Relaxed structures: P4/nmm CaHCl(001) on Fd-3m Si(110)

3 cells of CaHCl(001) on 2 of Si(110), with [100] along [1-10]; the film is strained by +0.9% and −4.9% in the plane and +3.2% along its normal. The learned potential PET-MAD placed the film on the substrate, for up to three pairs of terminations. DFT then relaxed up to 6 Å on each side of the interface, with the rest of the substrate held and the rest of the film rigid, and the same atoms of each slab alone.

The interface (18 Ca, 18 Cl, 22 H and 48 Si atoms), relaxed in r2SCAN+rVV10:
106
Lattice="3.8403 0 0 0 10.862 0 0 0 57.6" pbc="T T F"
H 0.008 2.223 6.662
H 1.932 4.58 6.662
H 0.008 7.654 6.662
H 1.932 10.011 6.662
Si 1.927 0.02 7.877
Si 0.008 1.355 7.878
Si 1.927 5.451 7.877
Si 0.008 6.786 7.878
Si 0.006 2.723 9.778
Si 1.927 4.077 9.776
Si 0.006 8.154 9.778
Si 1.927 9.508 9.776
Si 1.922 0.004 11.692
Si 0.004 1.359 11.69
Si 1.922 5.435 11.692
Si 0.004 6.79 11.69
Si 0 2.716 13.605
Si 1.92 4.073 13.605
Si 0 8.146 13.605
Si 1.92 9.504 13.605
Si 1.92 0 15.525
Si 0 1.358 15.525
Si 1.92 5.431 15.525
Si 0 6.789 15.525
Si 0 2.716 17.445
Si 1.92 4.073 17.445
Si 0 8.146 17.445
Si 1.92 9.504 17.445
Si 1.92 0 19.365
Si 0 1.358 19.365
Si 1.92 5.431 19.365
Si 0 6.789 19.365
Si 0 2.716 21.286
Si 1.92 4.073 21.286
Si 0 8.146 21.286
Si 1.92 9.504 21.286
Si 1.92 0 23.206
Si 0 1.358 23.206
Si 1.92 5.431 23.206
Si 0 6.789 23.206
Si 1.918 4.05 25.137
Si 3.838 8.157 25.121
Si 1.918 9.506 25.113
Si 3.838 2.674 25.166
Si 1.916 5.527 27.013
Si 3.837 1.33 27.119
Si 3.836 6.863 27.072
Si 1.916 10.841 27.075
Si 1.914 3.757 28.456
Si 1.915 9.044 28.545
Si 3.834 2.626 29.099
Si 3.835 7.879 29.236
Cl 1.903 5.142 31.825
Cl 1.903 1.497 32
Cl 1.904 8.876 32.011
Ca 3.823 3.347 33.048
Ca 3.823 6.978 32.994
Ca 3.823 10.618 33.178
H 3.822 1.579 34.45
H 1.902 3.37 34.39
H 3.822 5.176 34.365
H 1.902 6.967 34.358
H 3.822 8.759 34.422
H 1.902 10.607 34.469
Ca 1.902 5.175 35.71
Ca 1.902 8.773 35.739
Ca 1.902 1.565 35.763
Cl 3.822 3.361 36.838
Cl 3.822 6.982 36.838
Cl 3.822 10.602 36.838
Cl 1.902 1.551 38.974
Cl 1.902 5.172 38.974
Cl 1.902 8.793 38.974
Ca 3.822 3.361 40.072
Ca 3.822 6.982 40.072
Ca 3.822 10.602 40.072
H 3.822 1.55 41.423
H 1.902 3.36 41.417
H 3.822 5.171 41.423
H 1.902 6.981 41.417
H 3.822 8.792 41.423
H 1.902 10.602 41.417
Ca 1.902 1.551 42.767
Ca 1.902 5.171 42.767
Ca 1.902 8.792 42.767
Cl 3.822 3.361 43.866
Cl 3.822 6.982 43.866
Cl 3.822 10.602 43.866
Cl 1.902 1.551 46.002
Cl 1.902 5.172 46.002
Cl 1.902 8.793 46.002
Ca 3.82 3.364 47.097
Ca 3.82 6.984 47.097
Ca 3.82 10.605 47.097
H 3.82 1.554 48.438
H 1.902 3.362 48.431
H 3.82 5.174 48.438
H 1.902 6.983 48.431
H 3.82 8.795 48.438
H 1.902 10.604 48.431
Ca 1.905 1.554 49.767
Ca 1.905 5.174 49.767
Ca 1.905 8.795 49.767
Cl 3.825 3.366 50.946
Cl 3.825 6.986 50.946
Cl 3.825 10.607 50.946

The strained slab of P4/nmm CaHCl(001) alone (18 Ca, 18 Cl and 18 H atoms), relaxed in r2SCAN+rVV10:
54
Lattice="3.8403 0 0 0 10.862 0 0 0 33.6" pbc="T T F"
Cl 1.897 1.553 7.273
Cl 1.897 5.173 7.273
Cl 1.895 8.795 7.273
Ca 3.817 3.361 8.454
Ca 3.818 6.983 8.451
Ca 3.817 10.604 8.456
H 3.816 1.55 9.79
H 1.895 3.36 9.783
H 3.816 5.17 9.789
H 1.896 6.983 9.782
H 3.816 8.79 9.788
H 1.895 10.603 9.782
Ca 1.897 1.551 11.126
Ca 1.897 5.172 11.121
Ca 1.898 8.791 11.122
Cl 3.817 3.358 12.22
Cl 3.817 6.979 12.22
Cl 3.817 10.6 12.22
Cl 1.896 1.548 14.356
Cl 1.896 5.169 14.356
Cl 1.896 8.79 14.356
Ca 3.816 3.358 15.454
Ca 3.816 6.979 15.454
Ca 3.816 10.6 15.454
H 3.817 1.548 16.805
H 1.896 3.358 16.798
H 3.817 5.168 16.805
H 1.896 6.978 16.798
H 3.817 8.789 16.805
H 1.896 10.599 16.798
Ca 1.896 1.548 18.148
Ca 1.896 5.169 18.148
Ca 1.896 8.789 18.148
Cl 3.817 3.358 19.247
Cl 3.817 6.979 19.247
Cl 3.817 10.6 19.247
Cl 1.896 1.548 21.384
Cl 1.896 5.169 21.384
Cl 1.896 8.79 21.384
Ca 3.815 3.361 22.478
Ca 3.815 6.982 22.478
Ca 3.815 10.602 22.478
H 3.815 1.551 23.82
H 1.896 3.36 23.812
H 3.815 5.172 23.82
H 1.896 6.98 23.812
H 3.815 8.792 23.82
H 1.896 10.601 23.812
Ca 1.899 1.551 25.148
Ca 1.899 5.172 25.148
Ca 1.899 8.792 25.148
Cl 3.819 3.363 26.327
Cl 3.819 6.984 26.327
Cl 3.819 10.604 26.327
